Relaxed point defects in OsMg15Br6Cl26 (C2/m)

Each is one defect in a periodic cell, named by the atoms that it adds and removes. Nearby atoms may have rearranged, and its site needn't be the most stable one. Unless it was free, the lattice is the bulk crystal's, which may come from another functional.

Br in place of one Os atom (Br13Cl52Mg30Os, charge -3), loosely relaxed in r2SCAN+rVV10:
96
Lattice="-11.8342 0 0.0019 -5.9157 0 -12.6438 0 -14.5976 0" pbc="T T T"
Mg -17.706 -7.345 -12.618
Os -11.821 -7.278 -12.638
Mg -5.936 -3.638 -12.636
Br -6.169 -13.956 -12.335
Br -10.234 -9.044 -11.694
Br -10.309 -5.479 -11.657
Cl -10.47 -12.797 -11.612
Cl -16.406 -5.524 -11.579
Cl -10.534 -1.802 -11.603
Cl -16.307 -8.933 -11.537
Br -16.176 -2.077 -11.44
Br -15.711 -12.105 -11.089
Cl -13.197 -14.57 -10.544
Cl -7.188 -10.986 -10.519
Cl -12.939 -10.805 -10.463
Cl -7.237 -7.371 -10.458
Br -13.216 -7.272 -10.518
Cl -7.307 -3.831 -10.472
Cl -13.151 -3.658 -10.496
Mg -5.964 -13.158 -9.945
Br -7.856 -0.371 -9.873
Mg -11.817 -12.749 -9.487
Mg -5.757 -9.231 -9.498
Mg -5.893 -5.549 -9.467
Mg -5.96 -1.954 -9.453
Mg -11.88 -1.792 -9.487
Mg -11.58 -9.07 -9.442
Mg -11.735 -5.416 -9.441
Cl -10.625 -14.582 -8.361
Cl -10.322 -10.965 -8.416
Cl -4.518 -7.275 -8.35
Cl -10.324 -7.218 -8.389
Cl -10.444 -3.581 -8.423
Cl -4.586 -0.087 -8.418
Cl -4.559 -3.751 -8.325
Cl -4.426 -10.737 -8.155
Cl -7.202 -12.75 -7.361
Cl -13.225 -12.685 -7.446
Cl -7.289 -9.116 -7.385
Cl -13.044 -9.049 -7.437
Cl -13.133 -5.488 -7.381
Cl -13.278 -1.868 -7.425
Cl -7.283 -5.512 -7.327
Cl -7.251 -1.972 -7.143
Mg -11.743 -10.911 -6.395
Mg -5.921 -0.001 -6.363
Mg -11.963 -14.587 -6.334
Mg -5.925 -10.96 -6.341
Mg -11.729 -7.288 -6.299
Mg -5.953 -7.336 -6.338
Mg -5.883 -3.702 -6.253
Mg -11.849 -3.64 -6.338
Cl -10.529 -12.772 -5.369
Cl -10.553 -1.846 -5.364
Cl -10.374 -9.089 -5.279
Cl -10.43 -5.449 -5.288
Cl -4.571 -12.777 -5.205
Cl -4.637 -9.09 -5.187
Cl -4.577 -5.511 -5.219
Cl -4.539 -1.844 -5.201
Cl -13.151 -10.784 -4.472
Cl -7.391 -10.971 -4.274
Cl -13.149 -7.296 -4.257
Cl -13.203 -3.734 -4.293
Cl -13.304 -0.047 -4.341
Cl -7.288 -0.007 -4.258
Cl -7.372 -7.263 -4.247
Cl -7.332 -3.659 -4.185
Mg -11.919 -12.82 -3.228
Mg -6.004 -12.778 -3.185
Mg -6.109 -9.119 -3.215
Mg -11.819 -5.49 -3.158
Mg -5.999 -5.455 -3.176
Mg -5.969 -1.806 -3.171
Mg -11.823 -9.166 -3.142
Mg -11.895 -1.833 -3.142
Br -10.278 -0.035 -2.433
Cl -10.5 -11.008 -2.153
Cl -4.778 -10.875 -2.178
Cl -10.437 -7.312 -2.177
Cl -10.472 -3.709 -2.16
Br -4.495 -7.296 -2.105
Cl -4.652 -3.646 -2.129
Cl -4.643 0.001 -2.111
Br -1.984 -12.278 -1.7
Br -1.649 -2.081 -1.177
Cl -1.313 -5.578 -1.062
Cl -7.332 -1.804 -1.061
Cl -7.313 -12.77 -1.044
Br -7.469 -9.052 -0.967
Cl -1.256 -9.083 -1.045
Br -7.454 -5.51 -0.982
Mg -5.965 -14.581 -0.009
Mg -0.021 -11.474 -0.046
Mg -5.911 -10.971 -0.003
Mg -5.958 -3.579 -0.004

Br in place of one Os atom (Br13Cl52Mg30Os, charge -2, atomic moments summing to 0.8 μB), loosely relaxed in r2SCAN+rVV10:
96
Lattice="-11.8342 0 0.0019 -5.9157 0 -12.6438 0 -14.5976 0" pbc="T T T"
Mg -11.977 -10.986 -12.606
Mg -5.916 -7.358 -12.621
Mg -11.842 -3.601 -12.636
Mg -5.909 -3.607 -12.624
Mg -11.922 -0.019 -12.629
Mg -17.635 -11.071 -12.489
Br -10.333 -9.094 -11.677
Br -10.311 -5.522 -11.658
Cl -10.529 -12.783 -11.637
Cl -16.4 -5.544 -11.576
Cl -10.477 -1.806 -11.611
Cl -16.369 -9.092 -11.522
Br -16.196 -1.904 -11.522
Br -15.977 -12.632 -11.278
Br -13.272 -7.278 -10.536
Cl -7.238 -7.33 -10.466
Cl -13.125 -3.666 -10.496
Cl -7.242 -3.723 -10.457
Cl -13.167 -0.031 -10.496
Cl -13.123 -10.912 -10.442
Cl -7.209 -10.896 -10.347
Br -7.46 -0.096 -10.073
Mg -11.795 -12.797 -9.497
Mg -11.697 -9.112 -9.471
Mg -5.877 -5.488 -9.466
Mg -11.779 -1.845 -9.493
Mg -5.828 -12.822 -9.391
Mg -5.848 -9.136 -9.398
Mg -11.736 -5.45 -9.442
Mg -5.796 -1.856 -9.435
Cl -10.335 -10.974 -8.489
Cl -10.352 -7.276 -8.427
Cl -4.515 -7.297 -8.359
Cl -10.375 -3.651 -8.438
Cl -10.444 -0.023 -8.446
Cl -4.494 -3.722 -8.335
Cl -4.507 -10.893 -8.236
Cl -4.454 -0.029 -8.228
Cl -13.061 -9.07 -7.458
Cl -13.111 -12.766 -7.429
Cl -13.102 -5.497 -7.368
Cl -13.14 -1.899 -7.438
Cl -7.232 -12.75 -7.251
Cl -7.277 -9.094 -7.323
Cl -7.254 -5.483 -7.348
Cl -7.209 -1.903 -7.246
Mg -11.66 -10.922 -6.437
Mg -11.764 -0.066 -6.387
Mg -5.933 -10.94 -6.25
Mg -11.717 -7.312 -6.315
Mg -5.932 -7.292 -6.301
Mg -11.75 -3.677 -6.33
Mg -5.873 -3.664 -6.278
Mg -5.89 -0.02 -6.262
Cl -10.442 -12.786 -5.352
Cl -10.327 -9.085 -5.301
Cl -10.391 -5.502 -5.269
Cl -10.4 -1.905 -5.345
Cl -4.632 -9.102 -5.184
Cl -4.558 -5.49 -5.23
Cl -4.543 -1.851 -5.162
Cl -4.596 -12.755 -5.141
Cl -13.121 -10.669 -4.613
Cl -13.156 -0.197 -4.454
Cl -13.142 -3.747 -4.296
Cl -7.423 -10.954 -4.236
Cl -13.14 -7.295 -4.249
Cl -7.367 -7.239 -4.245
Cl -7.327 -3.656 -4.22
Cl -7.326 -0.023 -4.229
Mg -11.823 -12.924 -3.274
Mg -11.833 -9.179 -3.191
Mg -6.145 -9.092 -3.189
Mg -11.806 -5.51 -3.152
Mg -5.98 -5.438 -3.178
Mg -6.058 -12.786 -3.133
Mg -11.83 -1.883 -3.149
Mg -6.005 -1.836 -3.143
Br -2.271 -12.435 -2.409
Br -10.316 -0.062 -2.238
Cl -10.584 -11.041 -2.143
Cl -4.887 -10.853 -2.097
Cl -10.478 -7.372 -2.127
Br -4.505 -7.309 -2.096
Cl -10.445 -3.753 -2.132
Cl -4.635 -3.648 -2.125
Cl -4.716 -0.036 -2.08
Br -1.595 -2.029 -1.16
Cl -1.318 -5.583 -1.051
Cl -7.394 -12.808 -1.017
Cl -1.294 -9.212 -1.008
Br -7.55 -9.034 -0.96
Br -7.453 -5.501 -0.996
Cl -7.344 -1.852 -1.026
Br -1.114 -13.278 -0.122
Os -5.944 -7.291 -0.001

Mg in place of one Cl atom (Br12Cl51Mg31Os2, charge +3), relaxed in r2SCAN+rVV10:
96
Lattice="-11.8342 0 0.0019 -5.9157 0 -12.6438 0 -14.5976 0" pbc="T T T"
Os -11.847 -7.299 -12.638
Os -5.858 0.001 -12.498
Cl -10.367 -12.796 -11.638
Cl -16.401 -9.14 -11.567
Br -10.351 -9.08 -11.592
Cl -16.402 -5.458 -11.567
Br -10.35 -5.517 -11.594
Cl -10.368 -1.801 -11.637
Br -16.251 -12.909 -11.288
Br -16.253 -1.692 -11.292
Cl -13.051 0.001 -10.664
Cl -7.4 -10.78 -10.617
Br -13.347 -7.3 -10.57
Cl -7.28 -7.299 -10.551
Cl -7.4 -3.818 -10.617
Cl -13.133 -11.017 -10.518
Cl -13.132 -3.58 -10.518
Br -7.351 -0.001 -10.457
Mg -11.633 -12.683 -9.56
Mg -11.635 -1.913 -9.559
Mg -6.26 -12.465 -9.47
Mg -5.926 -9.047 -9.475
Mg -5.926 -5.551 -9.475
Mg -6.259 -2.133 -9.47
Mg -11.844 -9.112 -9.434
Mg -11.845 -5.486 -9.435
Mg -14.575 -14.594 -8.93
Cl -4.636 -10.98 -8.414
Cl -10.486 -7.299 -8.366
Cl -4.54 -7.299 -8.412
Cl -4.635 -3.618 -8.414
Cl -10.523 0.001 -8.419
Cl -10.46 -10.962 -8.341
Cl -10.461 -3.635 -8.341
Cl -13.445 -12.918 -7.608
Cl -13.448 -1.676 -7.609
Cl -7.295 -9.125 -7.395
Cl -7.295 -5.473 -7.395
Cl -7.353 -12.817 -7.347
Cl -13.195 -9.159 -7.329
Cl -13.195 -5.438 -7.329
Cl -7.353 -1.781 -7.347
Mg -5.954 -10.9 -6.287
Mg -11.83 -7.299 -6.29
Mg -5.919 -7.299 -6.315
Mg -5.954 -3.697 -6.287
Mg -11.893 0 -6.317
Mg -11.739 -10.781 -6.222
Mg -11.739 -3.816 -6.222
Mg -6.267 0 -6.051
Cl -4.658 -12.863 -5.366
Cl -10.553 -12.77 -5.36
Cl -10.552 -1.827 -5.36
Cl -4.657 -1.734 -5.366
Cl -4.551 -9.147 -5.298
Cl -4.55 -5.452 -5.298
Cl -10.403 -9.066 -5.199
Cl -10.403 -5.532 -5.199
Cl -7.277 -7.298 -4.263
Cl -13.214 0 -4.263
Cl -7.308 -10.976 -4.231
Cl -13.188 -10.941 -4.24
Cl -13.195 -7.299 -4.222
Cl -13.189 -3.656 -4.24
Cl -7.309 -3.621 -4.232
Cl -7.439 -0.001 -4.025
Mg -11.841 -12.748 -3.189
Mg -5.929 -12.735 -3.154
Mg -5.921 -9.124 -3.207
Mg -5.921 -5.472 -3.208
Mg -5.928 -1.864 -3.154
Mg -11.842 -1.85 -3.189
Mg -11.829 -9.088 -3.142
Mg -11.829 -5.51 -3.142
Cl -4.491 0 -2.275
Cl -4.54 -10.977 -2.162
Cl -4.539 -3.622 -2.161
Cl -10.481 -10.946 -2.094
Cl -10.471 -7.299 -2.076
Br -4.437 -7.297 -2.058
Cl -10.48 -3.651 -2.095
Br -10.35 -0.001 -1.969
Cl -1.385 -9.088 -1.086
Cl -1.386 -5.51 -1.086
Cl -7.21 -12.818 -1.021
Br -1.438 -12.843 -0.96
Br -7.411 -9.097 -1.04
Br -7.409 -5.501 -1.042
Cl -7.21 -1.779 -1.021
Br -1.438 -1.754 -0.961
Mg -5.693 0 -0.194
Mg -0.03 -10.827 -0.053
Mg -0.03 -3.77 -0.054
Mg -5.88 -10.956 -0.04
Mg -11.835 -7.299 -0.006
Mg -5.88 -3.641 -0.04

Mg in place of one Cl atom (Br12Cl51Mg31Os2, charge -1), loosely relaxed in r2SCAN+rVV10:
96
Lattice="-11.8342 0 0.0019 -5.9157 0 -12.6438 0 -14.5976 0" pbc="T T T"
Mg -11.774 -10.984 -12.634
Mg -17.637 -10.844 -12.59
Os -11.896 -7.314 -12.622
Mg -5.968 -7.153 -12.628
Mg -11.973 -3.659 -12.632
Cl -10.381 -12.79 -11.603
Br -10.323 -9.052 -11.614
Cl -16.413 -8.979 -11.567
Br -10.41 -5.505 -11.619
Cl -16.436 -5.444 -11.561
Cl -10.531 -1.855 -11.585
Br -16.084 -12.564 -11.55
Br -15.906 -1.813 -11.487
Br -7.159 -0.149 -10.74
Cl -7.243 -10.945 -10.553
Cl -13.103 -14.547 -10.528
Cl -13.086 -10.969 -10.488
Br -13.311 -7.316 -10.503
Cl -7.314 -7.287 -10.504
Cl -7.222 -3.596 -10.512
Cl -13.196 -3.644 -10.449
Mg -11.738 -12.784 -9.464
Mg -5.798 -12.786 -9.531
Mg -5.934 -9.104 -9.489
Mg -5.906 -5.457 -9.536
Mg -5.708 -1.874 -9.455
Mg -11.82 -1.814 -9.464
Mg -11.781 -9.139 -9.409
Mg -11.815 -5.444 -9.384
Cl -4.453 -14.583 -8.357
Cl -10.404 -10.951 -8.389
Cl -4.552 -10.894 -8.398
Cl -10.46 -7.293 -8.351
Cl -4.591 -7.302 -8.406
Cl -10.456 -3.623 -8.371
Cl -10.399 -0.019 -8.43
Cl -4.505 -3.728 -8.34
Cl -13.128 -12.788 -7.367
Cl -7.223 -12.807 -7.442
Cl -7.323 -9.156 -7.402
Cl -7.322 -5.481 -7.439
Cl -13.181 -1.798 -7.38
Cl -7.204 -1.817 -7.407
Cl -13.182 -9.139 -7.336
Cl -13.189 -5.468 -7.324
Mg -5.999 -7.315 -6.367
Mg -5.934 -10.973 -6.35
Mg -11.81 -10.942 -6.309
Mg -11.842 -7.28 -6.271
Mg -5.974 -3.685 -6.335
Mg -11.766 -0.041 -6.333
Mg -5.863 -0.016 -6.341
Mg -11.807 -3.615 -6.241
Cl -10.409 -12.762 -5.332
Cl -4.523 -12.777 -5.304
Cl -4.61 -9.132 -5.305
Cl -4.694 -5.522 -5.262
Cl -10.486 -9.115 -5.233
Cl -10.484 -5.493 -5.228
Cl -4.564 -1.878 -5.228
Cl -10.523 -1.793 -5.209
Cl -7.426 -7.409 -4.304
Cl -13.219 -3.679 -4.286
Cl -7.445 -3.628 -4.331
Cl -7.273 -0.01 -4.286
Cl -13.186 -14.532 -4.18
Cl -7.265 -11.062 -4.234
Cl -13.154 -10.982 -4.198
Cl -13.253 -7.315 -4.218
Mg -6.238 -5.547 -3.25
Mg -11.628 -12.74 -3.201
Mg -5.98 -9.206 -3.228
Mg -6.012 -1.847 -3.193
Mg -5.845 -12.912 -3.107
Mg -11.883 -9.086 -3.141
Mg -11.94 -5.416 -3.135
Mg -11.936 -1.662 -2.63
Mg -3.342 -14.473 -2.27
Br -10.038 -14.521 -2.157
Cl -4.922 -3.846 -2.196
Cl -4.54 -10.955 -2.137
Cl -10.455 -10.857 -2.108
Cl -10.562 -7.265 -2.111
Br -4.582 -7.309 -2.105
Cl -10.567 -3.671 -2.097
Br -2.492 -2.097 -1.567
Br -1.308 -13.114 -1.071
Cl -7.285 -1.77 -1.069
Cl -7.242 -12.761 -1.03
Br -7.432 -9.133 -1.016
Cl -1.352 -9.14 -1.023
Br -7.59 -5.595 -0.969
Cl -1.414 -5.41 -1.04
Os -11.545 -0.343 -0.169
Mg -5.871 -14.584 -0.06
Mg -0.182 -3.022 -0.058

Mg in place of one Cl atom (Br12Cl51Mg31Os2, charge -3), loosely relaxed in r2SCAN+rVV10:
96
Lattice="-11.8342 0 0.0019 -5.9157 0 -12.6438 0 -14.5976 0" pbc="T T T"
Mg -12.074 -10.856 -12.592
Os -11.91 -7.215 -12.615
Mg -17.614 -3.719 -12.622
Cl -10.344 -1.74 -11.665
Br -10.448 -9.028 -11.577
Cl -16.431 -5.65 -11.602
Br -10.286 -5.503 -11.602
Cl -10.559 -12.543 -11.516
Cl -16.476 -9.151 -11.544
Br -15.996 -2.104 -11.485
Br -16.007 -12.775 -11.372
Br -7.188 -14.549 -10.717
Cl -13.071 -14.572 -10.584
Cl -7.231 -3.685 -10.572
Cl -7.283 -11.055 -10.508
Cl -7.344 -7.351 -10.506
Br -13.326 -7.178 -10.48
Cl -13.017 -3.569 -10.505
Cl -13.268 -10.851 -10.367
Mg -11.668 -1.729 -9.568
Mg -11.843 -12.709 -9.482
Mg -5.934 -9.198 -9.523
Mg -5.951 -5.55 -9.527
Mg -5.775 -1.867 -9.52
Mg -5.785 -12.789 -9.387
Mg -11.854 -9.082 -9.379
Mg -11.742 -5.389 -9.426
Cl -10.343 -14.516 -8.491
Cl -4.549 -3.818 -8.46
Cl -10.483 -10.884 -8.357
Cl -4.619 -7.357 -8.413
Cl -10.345 -3.598 -8.415
Cl -4.465 -0.045 -8.354
Cl -4.563 -10.926 -8.297
Cl -10.457 -7.254 -8.34
Cl -7.23 -1.848 -7.489
Cl -7.225 -12.851 -7.361
Cl -13.143 -12.802 -7.377
Cl -7.343 -9.185 -7.417
Cl -7.344 -5.502 -7.434
Cl -13.011 -1.746 -7.398
Cl -13.209 -9.048 -7.334
Cl -13.136 -5.377 -7.338
Mg -6.027 -7.346 -6.364
Mg -5.936 -3.697 -6.402
Mg -11.615 -14.511 -6.345
Mg -11.844 -7.283 -6.27
Mg -11.73 -3.598 -6.334
Mg -5.817 -0.06 -6.274
Mg -11.814 -10.959 -6.239
Mg -5.986 -11.014 -6.227
Cl -4.448 -1.992 -5.568
Cl -10.276 -1.847 -5.352
Cl -10.389 -12.714 -5.324
Cl -4.624 -5.56 -5.341
Cl -10.447 -5.475 -5.254
Cl -4.594 -12.778 -5.151
Cl -10.521 -9.08 -5.198
Cl -4.729 -9.119 -5.235
Cl -13.349 -10.806 -4.421
Cl -7.458 -11 -4.262
Cl -7.456 -7.229 -4.313
Cl -7.204 -3.598 -4.281
Cl -7.2 -0.132 -4.285
Cl -13.271 -7.216 -4.238
Cl -13.066 -3.585 -4.227
Cl -12.935 -0.04 -4.226
Mg -6.281 -9.097 -3.209
Mg -11.849 -5.506 -3.156
Mg -5.996 -5.448 -3.229
Mg -11.52 -1.87 -3.215
Mg -5.54 -1.782 -3.179
Mg -12.073 -9.213 -3.138
Mg -6.056 -12.892 -2.832
Mg -11.944 -13.169 -2.456
Mg -3.582 -0.112 -2.249
Cl -10.79 -11.015 -2.079
Cl -4.953 -10.703 -2.088
Cl -10.601 -7.386 -2.141
Br -4.604 -7.324 -2.11
Cl -4.476 -3.892 -2.14
Cl -10.376 -3.789 -2.137
Br -9.937 -0.139 -2.081
Br -2.451 -12.473 -1.651
Cl -1.531 -9.094 -1.054
Cl -1.331 -5.444 -1.052
Cl -7.135 -1.885 -1.13
Br -1.186 -1.61 -1.068
Br -7.442 -5.408 -1.005
Cl -7.715 -12.38 -0.92
Br -7.644 -8.888 -0.943
Mg -5.952 -14.356 -0.307
Os -11.486 -14.396 -0.074
Mg -0.362 -11.805 -0.029
Mg -0.079 -7.462 -0.004
Mg -5.773 -3.555 -0.05

Mg in place of one Cl atom (Br12Cl51Mg31Os2, charge +2, atomic moments summing to 0.3 μB), loosely relaxed in r2SCAN+rVV10:
96
Lattice="-11.8342 0 0.0019 -5.9157 0 -12.6438 0 -14.5976 0" pbc="T T T"
Os -11.845 -7.298 -12.633
Os -17.739 -0.001 -12.622
Cl -10.479 -12.831 -11.597
Cl -16.395 -9.118 -11.577
Br -10.352 -9.095 -11.599
Cl -16.395 -5.48 -11.577
Br -10.351 -5.503 -11.599
Cl -10.478 -1.767 -11.597
Br -16.267 -12.825 -11.533
Br -16.266 -1.772 -11.533
Cl -7.336 -10.844 -10.559
Br -13.345 -7.299 -10.568
Cl -7.336 -3.754 -10.558
Cl -13.177 -10.999 -10.501
Cl -7.279 -7.299 -10.535
Cl -13.177 -3.598 -10.501
Cl -13.255 0 -10.459
Br -7.324 0 -10.517
Mg -11.749 -12.723 -9.505
Mg -6.06 -12.573 -9.502
Mg -5.918 -9.073 -9.483
Mg -5.918 -5.524 -9.483
Mg -6.06 -2.025 -9.503
Mg -11.748 -1.874 -9.505
Mg -11.843 -9.12 -9.438
Mg -11.843 -5.478 -9.438
Mg -14.808 0 -8.533
Cl -10.492 -10.972 -8.357
Cl -4.555 -10.962 -8.428
Cl -10.49 -7.299 -8.366
Cl -4.538 -7.299 -8.418
Cl -10.492 -3.626 -8.357
Cl -4.555 -3.635 -8.428
Cl -10.513 0 -8.417
Cl -13.338 -12.864 -7.455
Cl -13.338 -1.734 -7.455
Cl -7.243 -12.812 -7.38
Cl -7.275 -9.136 -7.392
Cl -7.275 -5.461 -7.393
Cl -7.243 -1.785 -7.38
Cl -13.205 -9.146 -7.34
Cl -13.205 -5.452 -7.34
Mg -5.911 -10.915 -6.312
Mg -11.838 -7.299 -6.289
Mg -5.918 -7.299 -6.328
Mg -5.911 -3.682 -6.312
Mg -11.816 0 -6.291
Mg -11.787 -10.827 -6.246
Mg -11.787 -3.77 -6.246
Mg -6.054 0 -6.171
Cl -4.571 -12.817 -5.323
Cl -10.522 -12.75 -5.326
Cl -4.543 -9.133 -5.291
Cl -4.543 -5.465 -5.291
Cl -10.522 -1.848 -5.326
Cl -4.571 -1.78 -5.323
Cl -10.438 -9.085 -5.225
Cl -10.438 -5.513 -5.226
Cl -7.286 -10.979 -4.25
Cl -7.273 -7.299 -4.265
Cl -7.286 -3.618 -4.25
Cl -13.208 0 -4.275
Cl -13.217 -10.929 -4.246
Cl -13.211 -7.299 -4.218
Cl -13.217 -3.669 -4.246
Cl -7.351 0 -4.148
Mg -5.928 -12.757 -3.167
Mg -11.868 -12.733 -3.194
Mg -5.924 -9.136 -3.209
Mg -5.924 -5.462 -3.209
Mg -11.868 -1.864 -3.195
Mg -5.928 -1.84 -3.167
Mg -11.842 -9.094 -3.149
Mg -11.842 -5.503 -3.149
Cl -4.533 0 -2.204
Cl -4.564 -10.984 -2.141
Cl -10.491 -10.93 -2.127
Cl -10.483 -7.299 -2.092
Br -4.44 -7.299 -2.064
Cl -10.491 -3.668 -2.127
Cl -4.564 -3.613 -2.142
Br -10.378 0 -2.077
Cl -1.374 -9.099 -1.069
Cl -1.374 -5.498 -1.07
Cl -7.268 -12.808 -1.04
Br -1.49 -12.811 -1.004
Br -7.414 -9.09 -1.037
Br -7.414 -5.507 -1.037
Cl -7.268 -1.789 -1.04
Br -1.49 -1.786 -1.004
Mg -5.835 0 -0.138
Mg -5.917 -10.973 -0.019
Mg -11.845 -10.865 -0.027
Mg -0.007 -7.299 -0.001
Mg -11.845 -3.732 -0.027
Mg -5.916 -3.625 -0.019

Mg in place of one Cl atom (Br12Cl51Mg31Os2, charge -2, atomic moments summing to 0.3 μB), loosely relaxed in r2SCAN+rVV10:
96
Lattice="-11.8342 0 0.0019 -5.9157 0 -12.6438 0 -14.5976 0" pbc="T T T"
Mg -12.055 -10.889 -12.603
Os -11.915 -7.239 -12.626
Mg -17.639 -3.736 -12.608
Cl -10.356 -1.747 -11.656
Cl -10.551 -12.615 -11.563
Cl -16.469 -9.155 -11.552
Br -10.444 -9.049 -11.6
Cl -16.433 -5.647 -11.59
Br -10.311 -5.522 -11.623
Br -16.027 -2.099 -11.503
Br -15.968 -12.788 -11.42
Br -7.177 -14.529 -10.717
Cl -7.243 -3.679 -10.557
Cl -13.071 0.001 -10.57
Cl -7.261 -11.055 -10.513
Cl -7.341 -7.344 -10.502
Br -13.322 -7.206 -10.503
Cl -13.031 -3.579 -10.5
Cl -13.247 -10.886 -10.409
Mg -11.83 -12.73 -9.478
Mg -5.927 -9.185 -9.527
Mg -5.947 -5.539 -9.51
Mg -5.781 -1.862 -9.516
Mg -11.68 -1.75 -9.527
Mg -5.75 -12.779 -9.409
Mg -11.844 -9.097 -9.387
Mg -11.749 -5.406 -9.42
Cl -10.352 -14.527 -8.477
Cl -10.475 -10.909 -8.379
Cl -10.455 -7.265 -8.355
Cl -4.61 -7.344 -8.408
Cl -4.548 -3.782 -8.424
Cl -10.352 -3.605 -8.417
Cl -4.545 -10.919 -8.309
Cl -4.456 -0.046 -8.347
Cl -7.228 -1.831 -7.46
Cl -13.153 -12.799 -7.385
Cl -7.216 -12.836 -7.372
Cl -7.338 -9.175 -7.417
Cl -13.202 -9.061 -7.35
Cl -7.336 -5.483 -7.415
Cl -13.04 -1.761 -7.39
Cl -13.142 -5.391 -7.345
Mg -6.021 -7.33 -6.363
Mg -5.934 -3.676 -6.374
Mg -11.66 -14.518 -6.341
Mg -5.985 -10.986 -6.26
Mg -11.84 -7.286 -6.276
Mg -11.743 -3.61 -6.331
Mg -5.842 -0.037 -6.298
Mg -11.816 -10.954 -6.248
Cl -4.483 -1.929 -5.445
Cl -10.434 -12.733 -5.288
Cl -4.622 -5.53 -5.317
Cl -10.311 -1.835 -5.347
Cl -4.583 -12.771 -5.159
Cl -10.509 -9.082 -5.212
Cl -4.722 -9.112 -5.236
Cl -10.453 -5.469 -5.25
Cl -13.328 -10.807 -4.409
Cl -7.446 -11.015 -4.267
Cl -7.443 -7.221 -4.302
Cl -7.229 -3.571 -4.251
Cl -7.217 -0.075 -4.255
Cl -13.267 -7.224 -4.241
Cl -13.093 -3.592 -4.225
Cl -13.01 -0.044 -4.212
Mg -6.264 -9.092 -3.227
Mg -11.859 -5.509 -3.155
Mg -5.992 -5.428 -3.227
Mg -11.566 -1.872 -3.222
Mg -5.654 -1.747 -3.153
Mg -12.044 -9.201 -3.143
Mg -5.997 -12.861 -2.975
Mg -11.916 -13.118 -2.51
Mg -3.511 -0.098 -2.186
Cl -10.729 -10.997 -2.082
Cl -4.95 -10.742 -2.112
Cl -10.593 -7.371 -2.133
Br -4.601 -7.313 -2.104
Cl -10.413 -3.77 -2.121
Cl -4.504 -3.782 -2.138
Br -9.974 -0.145 -2.103
Br -2.43 -12.461 -1.661
Cl -1.51 -9.108 -1.058
Cl -7.163 -1.834 -1.092
Br -1.246 -1.568 -1.071
Cl -7.524 -12.628 -0.974
Br -7.632 -8.94 -0.956
Br -7.445 -5.42 -1.008
Cl -1.35 -5.443 -1.049
Mg -5.905 -14.44 -0.206
Os -11.504 -14.373 -0.096
Mg -0.313 -11.757 -0.04
Mg -0.079 -7.459 0
Mg -5.813 -3.564 -0.023

Mg in place of one Br atom (Br11Cl52Mg31Os2, charge +1), loosely relaxed in r2SCAN+rVV10:
96
Lattice="-11.8342 0 0.0019 -5.9157 0 -12.6438 0 -14.5976 0" pbc="T T T"
Mg -17.721 -11.071 -12.616
Mg -11.859 -10.936 -12.628
Os -11.862 -7.306 -12.641
Os -17.558 -14.247 -12.431
Mg -15.218 -13.335 -11.899
Cl -10.553 -12.783 -11.575
Cl -16.361 -9.214 -11.603
Br -10.381 -9.092 -11.573
Cl -16.371 -5.48 -11.585
Br -10.371 -5.514 -11.594
Br -16.24 -1.686 -11.563
Cl -10.529 -1.794 -11.533
Cl -13.343 -14.505 -10.59
Br -13.345 -7.296 -10.565
Br -7.447 -0.002 -10.564
Cl -13.302 -11.025 -10.546
Cl -7.252 -10.953 -10.54
Cl -7.228 -7.322 -10.546
Cl -7.236 -3.676 -10.52
Cl -13.209 -3.611 -10.494
Mg -5.885 -12.817 -9.626
Mg -5.882 -9.146 -9.504
Mg -5.885 -5.501 -9.476
Mg -11.863 -12.729 -9.434
Mg -11.86 -9.093 -9.39
Mg -11.85 -5.456 -9.402
Mg -11.836 -1.9 -9.406
Mg -5.93 -1.858 -9.409
Cl -10.554 -14.596 -8.471
Cl -4.519 -11.01 -8.517
Cl -10.515 -10.939 -8.42
Cl -10.499 -7.289 -8.353
Cl -4.521 -7.326 -8.436
Cl -4.539 -3.661 -8.409
Cl -10.465 -3.648 -8.369
Cl -4.549 -0.004 -8.432
Cl -13.238 -12.763 -7.37
Cl -7.266 -12.78 -7.418
Cl -7.258 -9.149 -7.425
Cl -7.265 -5.49 -7.396
Cl -13.22 -1.821 -7.361
Cl -7.298 -1.839 -7.356
Cl -13.236 -9.115 -7.339
Cl -13.216 -5.451 -7.323
Mg -5.938 -14.592 -6.358
Mg -5.915 -10.977 -6.406
Mg -5.906 -7.317 -6.356
Mg -11.87 -14.584 -6.315
Mg -11.873 -10.922 -6.301
Mg -11.855 -7.281 -6.265
Mg -5.916 -3.668 -6.327
Mg -11.846 -3.646 -6.269
Cl -10.499 -12.75 -5.305
Cl -4.542 -12.785 -5.327
Cl -4.56 -9.172 -5.315
Cl -4.546 -5.476 -5.292
Cl -10.48 -1.791 -5.266
Cl -4.575 -1.809 -5.283
Cl -10.5 -9.121 -5.248
Cl -10.479 -5.457 -5.233
Cl -7.309 -10.993 -4.28
Cl -7.279 -7.306 -4.286
Cl -13.187 -14.583 -4.219
Cl -7.317 -14.584 -4.237
Cl -13.239 -10.909 -4.216
Cl -13.22 -7.276 -4.184
Cl -13.209 -3.636 -4.184
Cl -7.298 -3.641 -4.242
Mg -5.921 -12.781 -3.305
Mg -5.956 -9.152 -3.253
Mg -11.873 -12.7 -3.219
Mg -5.92 -5.46 -3.222
Mg -11.834 -1.831 -3.171
Mg -5.946 -1.825 -3.205
Mg -11.858 -9.096 -3.136
Mg -11.835 -5.466 -3.138
Cl -4.624 -14.551 -2.135
Cl -4.664 -11.034 -2.12
Cl -10.478 -10.933 -2.119
Cl -10.475 -7.292 -2.107
Br -4.453 -7.327 -2.065
Cl -10.461 -3.636 -2.105
Cl -4.59 -3.596 -2.12
Br -10.344 -14.483 -2.011
Br -7.441 -9.088 -1.054
Cl -7.288 -1.782 -1.052
Br -1.526 -12.796 -1.025
Cl -1.333 -9.131 -1.034
Br -7.42 -5.51 -1.047
Cl -1.348 -5.477 -1.042
Cl -7.436 -12.802 -0.935
Br -1.368 -1.654 -0.948
Mg -11.813 -7.329 -0.003
Mg -11.822 -3.686 0.001
Mg -5.941 -3.623 -0.001
Mg -5.863 -0.028 -0.024
